Relaxed structures from a DFT study of the reaction SiCl2(g) + Cl* → SiCl3* (insertion in a surface bond) at a surface Si atom on Cl-covered Si(001)-2×1, with one P atom just under the site

They can include metastable forms and reference structures, such as a clean host or a free molecule. Learned potentials proposed many of the starting structures, and made any amorphous part.

A slab (Cl18H32PSi112, net moment 1 μB), relaxed in r2SCAN+rVV10 with the first 64 atoms held:
163
Lattice="15.3748 0 0 0 15.3748 0 0 0 27.5" pbc="T T F"
H 1.922 0.789 6
H 5.766 0.789 6
H 9.609 0.789 6
H 13.453 0.789 6
H 1.922 3.055 6
H 5.766 3.055 6
H 9.609 3.055 6
H 13.453 3.055 6
H 1.922 4.633 6
H 5.766 4.633 6
H 9.609 4.633 6
H 13.453 4.633 6
H 1.922 6.899 6
H 5.766 6.899 6
H 9.609 6.899 6
H 13.453 6.899 6
H 1.922 8.476 6
H 5.766 8.476 6
H 9.609 8.476 6
H 13.453 8.476 6
H 1.922 10.742 6
H 5.766 10.742 6
H 9.609 10.742 6
H 13.453 10.742 6
H 1.922 12.32 6
H 5.766 12.32 6
H 9.609 12.32 6
H 13.453 12.32 6
H 1.922 14.586 6
H 5.766 14.586 6
H 9.609 14.586 6
H 13.453 14.586 6
Si 1.922 1.922 6.968
Si 5.766 1.922 6.968
Si 9.609 1.922 6.968
Si 13.453 1.922 6.968
Si 1.922 5.766 6.968
Si 5.766 5.766 6.968
Si 9.609 5.766 6.968
Si 13.453 5.766 6.968
Si 1.922 9.609 6.968
Si 5.766 9.609 6.968
Si 9.609 9.609 6.968
Si 13.453 9.609 6.968
Si 1.922 13.453 6.968
Si 5.766 13.453 6.968
Si 9.609 13.453 6.968
Si 13.453 13.453 6.968
Si 0 1.922 8.327
Si 3.844 1.922 8.327
Si 7.687 1.922 8.327
Si 11.531 1.922 8.327
Si 0 5.766 8.327
Si 3.844 5.766 8.327
Si 7.687 5.766 8.327
Si 11.531 5.766 8.327
Si 0 9.609 8.327
Si 3.844 9.609 8.327
Si 7.687 9.609 8.327
Si 11.531 9.609 8.327
Si 0 13.453 8.327
Si 3.844 13.453 8.327
Si 7.687 13.453 8.327
Si 11.531 13.453 8.327
Si 7.657 -0.001 9.683
Si 15.34 0 9.686
Si 3.875 3.847 9.684
Si 7.661 3.842 9.675
Si 11.562 3.847 9.685
Si 15.349 3.845 9.686
Si 3.874 7.683 9.685
Si 7.661 7.688 9.675
Si 11.561 7.684 9.685
Si 15.348 7.686 9.685
Si 3.868 11.533 9.68
Si 7.657 11.533 9.682
Si 11.562 11.534 9.682
Si 15.34 11.531 9.686
Si 3.869 15.373 9.681
Si 11.56 15.373 9.683
Si 1.918 -0.001 10.963
Si 1.928 3.843 10.969
Si 9.603 3.82 10.962
Si 1.927 7.688 10.968
Si 9.602 7.707 10.964
Si 1.919 11.532 10.963
Si 9.61 11.55 10.956
Si 9.609 15.36 10.96
Si 5.778 3.83 11.11
Si 13.455 3.841 11.115
Si 5.778 7.699 11.11
Si 13.454 7.691 11.116
Si 5.759 11.543 11.106
Si 13.449 11.533 11.121
Si 5.76 15.365 11.108
Si 13.448 15.372 11.121
Si 9.638 5.763 12.24
Si 1.92 1.919 12.286
Si 9.611 1.901 12.263
Si 1.958 5.766 12.29
Si 1.92 9.612 12.286
Si 9.615 9.632 12.255
Si 1.917 13.453 12.286
Si 9.604 13.454 12.286
Si 5.751 1.908 12.498
Si 13.447 1.922 12.516
Si 5.787 5.764 12.485
Si 13.464 5.766 12.499
Si 5.746 9.624 12.493
Si 13.446 9.608 12.517
Si 5.764 13.453 12.514
Si 13.443 13.452 12.519
Si 7.772 1.897 13.713
P 7.83 5.758 13.662
Si 7.772 9.642 13.696
Si 0.09 1.921 13.764
Si 3.748 1.917 13.767
Si 11.422 1.914 13.755
Si 0.109 5.765 13.759
Si 3.789 5.766 13.802
Si 11.442 5.764 13.755
Si 0.09 9.61 13.764
Si 3.748 9.615 13.768
Si 11.419 9.619 13.756
Si 0.087 13.452 13.765
Si 3.748 13.452 13.763
Si 7.777 13.456 13.763
Si 11.426 13.452 13.768
Si 8.4 3.83 14.846
Si 8.397 7.701 14.807
Si 10.799 3.843 14.932
Si 10.792 7.686 14.925
Si 0.709 -0.001 14.977
Si 8.397 0.007 14.958
Si 10.805 0 14.965
Si 0.714 3.843 14.973
Si 3.137 3.835 14.988
Si 0.715 7.688 14.973
Si 3.137 7.697 14.992
Si 0.709 11.532 14.978
Si 3.129 11.535 14.982
Si 8.392 11.526 14.952
Si 10.799 11.531 14.968
Si 3.128 15.37 14.979
Cl 7.562 3.998 16.71
Cl 7.489 7.536 16.653
Cl 0.007 0.002 16.912
Cl 7.672 0.039 16.886
Cl 11.516 0.011 16.899
Cl 3.806 3.828 16.934
Cl 15.372 3.849 16.902
Cl 11.417 3.865 16.895
Cl 3.803 7.713 16.939
Cl 11.396 7.659 16.895
Cl 15.366 7.681 16.9
Cl 0.004 11.527 16.912
Cl 3.83 11.53 16.916
Cl 7.642 11.481 16.872
Cl 11.499 11.513 16.905
Cl 3.829 15.37 16.914
Si 8.761 8.87 19.335
Cl 6.739 9.17 19.784
Cl 9.029 6.901 19.977

A slab (Cl18H32PSi112, net moment 1 μB), relaxed in r2SCAN+rVV10 with the first 64 atoms held:
163
Lattice="15.3748 0 0 0 15.3748 0 0 0 27.5" pbc="T T F"
H 1.922 0.789 6
H 5.766 0.789 6
H 9.609 0.789 6
H 13.453 0.789 6
H 1.922 3.055 6
H 5.766 3.055 6
H 9.609 3.055 6
H 13.453 3.055 6
H 1.922 4.633 6
H 5.766 4.633 6
H 9.609 4.633 6
H 13.453 4.633 6
H 1.922 6.899 6
H 5.766 6.899 6
H 9.609 6.899 6
H 13.453 6.899 6
H 1.922 8.476 6
H 5.766 8.476 6
H 9.609 8.476 6
H 13.453 8.476 6
H 1.922 10.742 6
H 5.766 10.742 6
H 9.609 10.742 6
H 13.453 10.742 6
H 1.922 12.32 6
H 5.766 12.32 6
H 9.609 12.32 6
H 13.453 12.32 6
H 1.922 14.586 6
H 5.766 14.586 6
H 9.609 14.586 6
H 13.453 14.586 6
Si 1.922 1.922 6.968
Si 5.766 1.922 6.968
Si 9.609 1.922 6.968
Si 13.453 1.922 6.968
Si 1.922 5.766 6.968
Si 5.766 5.766 6.968
Si 9.609 5.766 6.968
Si 13.453 5.766 6.968
Si 1.922 9.609 6.968
Si 5.766 9.609 6.968
Si 9.609 9.609 6.968
Si 13.453 9.609 6.968
Si 1.922 13.453 6.968
Si 5.766 13.453 6.968
Si 9.609 13.453 6.968
Si 13.453 13.453 6.968
Si 0 1.922 8.327
Si 3.844 1.922 8.327
Si 7.687 1.922 8.327
Si 11.531 1.922 8.327
Si 0 5.766 8.327
Si 3.844 5.766 8.327
Si 7.687 5.766 8.327
Si 11.531 5.766 8.327
Si 0 9.609 8.327
Si 3.844 9.609 8.327
Si 7.687 9.609 8.327
Si 11.531 9.609 8.327
Si 0 13.453 8.327
Si 3.844 13.453 8.327
Si 7.687 13.453 8.327
Si 11.531 13.453 8.327
Si 7.657 -0.001 9.682
Si 15.34 0 9.685
Si 3.875 3.848 9.685
Si 7.66 3.842 9.674
Si 11.561 3.847 9.685
Si 15.349 3.845 9.685
Si 3.875 7.683 9.686
Si 7.66 7.688 9.675
Si 11.56 7.684 9.686
Si 15.349 7.686 9.684
Si 3.87 11.533 9.682
Si 7.656 11.533 9.681
Si 11.561 11.533 9.683
Si 15.342 11.531 9.685
Si 3.869 15.373 9.682
Si 11.561 15.373 9.683
Si 1.918 -0.001 10.963
Si 1.928 3.843 10.969
Si 9.6 3.82 10.962
Si 1.928 7.688 10.969
Si 9.6 7.707 10.964
Si 1.92 11.532 10.963
Si 9.607 11.55 10.957
Si 9.609 15.36 10.959
Si 5.78 3.831 11.112
Si 13.456 3.84 11.114
Si 5.779 7.699 11.113
Si 13.455 7.69 11.113
Si 5.762 11.541 11.11
Si 13.451 11.534 11.118
Si 5.76 15.364 11.109
Si 13.449 15.373 11.12
Si 9.631 5.762 12.24
Si 1.92 1.919 12.286
Si 9.612 1.901 12.262
Si 1.956 5.766 12.29
Si 1.92 9.612 12.286
Si 9.607 9.631 12.257
Si 1.917 13.453 12.286
Si 9.603 13.454 12.285
Si 5.751 1.908 12.498
Si 13.447 1.923 12.515
Si 5.79 5.764 12.49
Si 13.467 5.765 12.495
Si 5.752 9.623 12.501
Si 13.451 9.609 12.511
Si 5.766 13.452 12.516
Si 13.445 13.453 12.517
Si 7.773 1.897 13.711
P 7.832 5.764 13.675
Si 11.442 5.758 13.742
Si 7.776 9.637 13.716
Si 11.422 9.625 13.739
Si 0.09 1.92 13.764
Si 3.748 1.917 13.767
Si 11.421 1.915 13.755
Si 0.109 5.766 13.761
Si 3.789 5.765 13.8
Si 0.091 9.61 13.766
Si 3.748 9.615 13.767
Si 0.087 13.452 13.766
Si 3.748 13.452 13.763
Si 7.779 13.455 13.767
Si 11.428 13.455 13.764
Si 8.398 3.828 14.846
Si 8.407 7.702 14.845
Si 10.798 3.844 14.932
Si 10.803 7.689 14.894
Si 0.709 -0.001 14.978
Si 8.399 0.008 14.959
Si 10.807 0 14.965
Si 0.713 3.843 14.974
Si 3.136 3.835 14.988
Si 0.715 7.688 14.978
Si 3.138 7.695 14.987
Si 0.707 11.532 14.981
Si 3.127 11.535 14.98
Si 8.398 11.528 14.961
Si 10.806 11.532 14.959
Si 3.128 15.37 14.979
Cl 7.554 3.987 16.707
Cl 7.58 7.536 16.715
Cl 11.524 7.635 16.84
Cl 0.008 0.001 16.913
Cl 7.674 0.043 16.887
Cl 11.52 0.008 16.897
Cl 3.803 3.827 16.934
Cl 15.372 3.849 16.903
Cl 11.418 3.87 16.893
Cl 0.005 7.686 16.909
Cl 3.815 7.706 16.93
Cl 0.001 11.523 16.914
Cl 3.833 11.534 16.913
Cl 7.677 11.495 16.89
Cl 11.534 11.509 16.888
Cl 3.83 15.371 16.913
Si 10.074 8.986 19.258
Cl 12.014 9.356 19.948
Cl 9.734 7.059 20

A slab (Cl18H32PSi112, net moment 1 μB), relaxed in r2SCAN+rVV10 with the first 64 atoms held:
163
Lattice="15.3748 0 0 0 15.3748 0 0 0 27.5" pbc="T T F"
H 1.922 0.789 6
H 5.766 0.789 6
H 9.609 0.789 6
H 13.453 0.789 6
H 1.922 3.055 6
H 5.766 3.055 6
H 9.609 3.055 6
H 13.453 3.055 6
H 1.922 4.633 6
H 5.766 4.633 6
H 9.609 4.633 6
H 13.453 4.633 6
H 1.922 6.899 6
H 5.766 6.899 6
H 9.609 6.899 6
H 13.453 6.899 6
H 1.922 8.476 6
H 5.766 8.476 6
H 9.609 8.476 6
H 13.453 8.476 6
H 1.922 10.742 6
H 5.766 10.742 6
H 9.609 10.742 6
H 13.453 10.742 6
H 1.922 12.32 6
H 5.766 12.32 6
H 9.609 12.32 6
H 13.453 12.32 6
H 1.922 14.586 6
H 5.766 14.586 6
H 9.609 14.586 6
H 13.453 14.586 6
Si 1.922 1.922 6.968
Si 5.766 1.922 6.968
Si 9.609 1.922 6.968
Si 13.453 1.922 6.968
Si 1.922 5.766 6.968
Si 5.766 5.766 6.968
Si 9.609 5.766 6.968
Si 13.453 5.766 6.968
Si 1.922 9.609 6.968
Si 5.766 9.609 6.968
Si 9.609 9.609 6.968
Si 13.453 9.609 6.968
Si 1.922 13.453 6.968
Si 5.766 13.453 6.968
Si 9.609 13.453 6.968
Si 13.453 13.453 6.968
Si 0 1.922 8.327
Si 3.844 1.922 8.327
Si 7.687 1.922 8.327
Si 11.531 1.922 8.327
Si 0 5.766 8.327
Si 3.844 5.766 8.327
Si 7.687 5.766 8.327
Si 11.531 5.766 8.327
Si 0 9.609 8.327
Si 3.844 9.609 8.327
Si 7.687 9.609 8.327
Si 11.531 9.609 8.327
Si 0 13.453 8.327
Si 3.844 13.453 8.327
Si 7.687 13.453 8.327
Si 11.531 13.453 8.327
Si 7.654 -0.001 9.679
Si 15.341 0 9.687
Si 3.879 3.849 9.686
Si 7.652 3.846 9.679
Si 11.556 3.846 9.678
Si 15.359 3.843 9.68
Si 3.882 7.684 9.692
Si 7.656 7.689 9.687
Si 11.555 7.685 9.684
Si 15.354 7.687 9.687
Si 3.878 11.529 9.687
Si 7.646 11.53 9.687
Si 11.552 11.533 9.679
Si 15.349 11.532 9.682
Si 3.863 15.373 9.676
Si 11.569 15.373 9.672
Si 9.619 15.362 10.934
Si 1.919 -0.001 10.966
Si 1.935 3.846 10.971
Si 9.597 3.831 10.958
Si 1.934 7.687 10.973
Si 9.602 7.713 10.974
Si 1.927 11.529 10.966
Si 9.598 11.544 10.959
Si 5.773 3.848 11.127
Si 13.457 3.823 11.087
Si 5.777 7.7 11.14
Si 13.449 7.691 11.104
Si 5.76 11.516 11.136
Si 13.448 11.549 11.096
Si 5.75 15.364 11.099
Si 13.447 15.373 11.119
Si 9.622 1.899 12.234
Si 1.923 1.921 12.288
Si 1.975 5.765 12.299
Si 9.634 5.766 12.251
Si 1.935 9.61 12.294
Si 9.593 9.634 12.279
Si 1.92 13.451 12.287
Si 9.615 13.464 12.261
Si 5.739 1.908 12.487
Si 13.445 1.923 12.51
Si 13.472 5.743 12.453
Si 5.788 5.775 12.538
Si 13.446 9.63 12.475
Si 5.754 13.453 12.505
Si 13.442 13.454 12.513
Si 5.76 9.6 12.567
Si 7.778 1.888 13.662
Si 11.416 1.914 13.745
Si 0.093 5.745 13.716
Si 11.48 5.72 13.726
P 7.852 5.79 13.694
Si 0.071 9.63 13.723
Si 11.439 9.658 13.726
Si 7.783 13.48 13.715
Si 0.086 1.919 13.758
Si 3.747 1.922 13.777
Si 3.733 9.591 13.824
Si 7.8 9.601 13.79
Si 3.747 13.449 13.772
Si 0.083 13.454 13.76
Si 11.424 13.455 13.76
Si 3.775 5.789 13.859
Si 10.698 7.676 14.663
Si 8.363 3.825 14.792
Si 8.396 0.017 14.935
Si 10.765 3.835 14.922
Si 0.602 7.687 14.911
Si 8.362 11.568 14.928
Si 0.705 -0.001 14.974
Si 10.8 0.002 14.951
Si 0.699 3.845 14.963
Si 3.119 3.837 15.003
Si 3.008 7.697 15.05
Si 0.692 11.53 14.968
Si 3.11 11.535 14.993
Si 10.774 11.545 14.966
Si 3.124 15.37 14.981
Si 8.253 7.688 15.099
Cl 6.258 7.41 15.984
Cl 7.365 3.884 16.586
Cl 15.081 7.678 16.776
Cl 7.476 11.722 16.785
Cl -0.002 0.002 16.909
Cl 11.508 0.016 16.889
Cl 7.663 0.074 16.86
Cl 11.402 3.87 16.886
Cl 15.334 3.864 16.886
Cl 11.27 7.704 16.875
Cl 3.765 11.549 16.945
Cl 11.505 11.517 16.899
Cl 15.347 11.511 16.898
Cl 3.818 15.371 16.92
Cl 3.738 3.816 16.967
Cl 3.295 7.728 17.092
Si 9.086 7.729 17.39
Cl 8.907 6.091 18.573
Cl 8.933 9.338 18.612
